Relaxed point defects in HgCaO2 (R-3m)

Each is one defect in a periodic cell, named by the atoms that it adds and removes. Nearby atoms may have rearranged, and its site needn't be the most stable one. Unless it was free, the lattice is the bulk crystal's, which may come from another functional.

One interstitial H atom (Ca12HHg12O24, charge +1), loosely relaxed in r2SCAN:
49
Lattice="-7.1496 2.0639 -6.233 -1.7874 -7.2237 -6.233 -8.937 1.032 6.233" pbc="T T T"
O -8.484 -4.965 -10.615
H -7.519 -4.702 -10.648
Ca -8.965 -3.019 -9.233
O -10.717 -4.167 -8.227
O -7.198 -4.175 -8.18
O -14.323 -4.144 -8.202
O -8.956 -1.007 -8.16
Hg -3.607 -4.157 -6.221
Hg -14.375 -4.129 -6.229
Hg -10.749 -4.144 -6.245
Hg -7.178 -4.144 -6.203
Hg -12.551 -1.054 -6.201
Hg -8.956 -1.009 -6.183
Hg -5.405 -1.025 -6.173
O -10.784 -4.129 -4.27
O -3.576 -4.171 -4.24
O -14.574 -4.08 -4.249
O -7.166 -4.135 -4.229
O -12.565 -1.049 -4.223
O -8.952 -1.008 -4.209
O -5.397 -1.036 -4.191
Ca -12.603 -5.139 -3.174
Ca -8.964 -5.157 -3.148
Ca -5.383 -5.175 -3.094
Ca -10.775 -2.09 -3.104
Ca -7.185 -2.103 -3.079
Ca -3.602 -2.103 -3.099
Ca -14.345 -2.041 -3.054
Ca -12.557 1.014 -3.092
Ca -9.027 0.967 -3.003
Ca -5.335 0.88 -2.875
O -12.57 -3.127 -1.969
O -8.992 -3.128 -1.955
O -10.778 -0.037 -1.956
O -5.384 -3.119 -1.947
O -3.525 -0.064 -1.915
O -14.359 0.022 -1.92
O -7.217 -0.031 -1.942
Hg -10.654 -6.123 -0.139
Hg -8.979 -3.091 0.024
Hg -10.793 -0.025 0.021
Hg -7.202 -0.023 0.04
Hg -3.535 -0.05 0.062
O -8.981 -3.109 2.005
O -10.791 0.002 1.992
O -7.18 -0.013 2.01
O -3.552 -0.031 2.032
Ca -8.983 -1.041 3.105
O -9.044 1.045 4.16

One interstitial H atom (Ca12HHg12O24, charge -1), loosely relaxed in r2SCAN:
49
Lattice="-7.1496 2.0639 -6.233 -1.7874 -7.2237 -6.233 -8.937 1.032 6.233" pbc="T T T"
O -8.444 -4.892 -10.542
Ca -8.935 -3.042 -9.262
O -10.703 -4.205 -8.261
O -14.297 -4.149 -8.16
O -8.984 -1.036 -8.193
O -7.14 -4.115 -8.115
Hg -10.709 -4.148 -6.273
Hg -3.578 -4.2 -6.194
Hg -14.329 -4.14 -6.187
Hg -9.001 -1.097 -6.19
Hg -12.531 -1.044 -6.172
Hg -5.432 -0.986 -6.171
Hg -7.126 -4.106 -6.14
H -16.543 -3.521 -4.671
O -10.743 -4.113 -4.295
O -3.597 -4.159 -4.213
O -14.344 -4.104 -4.207
O -7.142 -4.119 -4.165
O -8.979 -1.148 -4.187
O -12.536 -1.043 -4.194
O -5.411 -1.025 -4.19
Ca -8.974 1.006 -3.248
Ca -12.482 -5.193 -3.083
Ca -8.965 -5.174 -3.067
Ca -5.38 -5.179 -3.068
Ca -10.751 -2.103 -3.076
Ca -7.179 -2.076 -3.054
Ca -3.599 -2.08 -3.096
Ca -12.556 1.026 -3.067
Ca -14.315 -2.058 -3.045
Ca -5.33 0.993 -2.973
O -10.701 0.005 -2.001
O -7.222 0.037 -1.999
O -3.598 -0.046 -1.957
O -12.536 -3.12 -1.941
O -8.963 -3.096 -1.92
O -5.376 -3.112 -1.919
O -14.333 0.005 -1.92
Hg -0.79 -0.451 -0.082
Hg -10.742 -0.008 -0.021
Hg -7.175 0.012 -0.012
Hg -3.663 -0.031 0.05
Hg -8.967 -3.106 0.056
O -8.924 -3.073 2.033
O -10.782 -0.019 1.957
O -7.145 -0.017 1.963
O -3.699 0.018 2.054
Ca -8.958 -0.967 3.168
O -8.894 1.082 4.137

One interstitial H atom (Ca12HHg12O24, atomic moments summing to 0.8 μB), loosely relaxed in r2SCAN:
49
Lattice="-7.1496 2.0639 -6.233 -1.7874 -7.2237 -6.233 -8.937 1.032 6.233" pbc="T T T"
H -7.804 -4.54 -10.835
O -8.615 -4.981 -10.506
Ca -8.951 -3.017 -9.228
O -10.711 -4.157 -8.23
O -14.291 -4.138 -8.198
O -7.141 -4.125 -8.164
O -8.944 -0.988 -8.195
Hg -3.562 -4.164 -6.218
Hg -14.336 -4.133 -6.223
Hg -10.714 -4.127 -6.249
Hg -7.127 -4.113 -6.189
Hg -12.516 -1.035 -6.212
Hg -8.951 -1.031 -6.207
Hg -5.391 -0.998 -6.213
O -10.724 -4.102 -4.277
O -14.376 -4.108 -4.243
O -7.13 -4.115 -4.216
O -3.568 -4.148 -4.236
O -12.523 -1.035 -4.234
O -8.936 -1.044 -4.221
O -5.378 -1.013 -4.231
Ca -12.504 -5.161 -3.151
Ca -8.93 -5.153 -3.113
Ca -5.364 -5.161 -3.095
Ca -14.299 -2.059 -3.079
Ca -10.729 -2.07 -3.106
Ca -7.151 -2.067 -3.093
Ca -3.581 -2.07 -3.128
Ca -12.52 1.031 -3.103
Ca -8.939 1.029 -3.135
Ca -5.302 0.974 -2.984
O -12.514 -3.113 -1.967
O -8.942 -3.088 -1.964
O -5.354 -3.097 -1.957
O -14.316 0.009 -1.961
O -10.693 0.015 -2.007
O -7.17 0.017 -1.99
O -3.541 -0.034 -1.961
Hg -0.554 -0.305 -0.142
Hg -8.961 -3.119 0.011
Hg -10.733 -0.003 -0.03
Hg -7.144 0.006 -0.01
Hg -3.584 -0.017 0.029
O -10.755 -0.01 1.944
O -8.957 -3.15 1.991
O -7.128 -0.006 1.962
O -3.588 0.007 2.015
Ca -8.936 -1.016 3.086
O -8.908 1.056 4.097
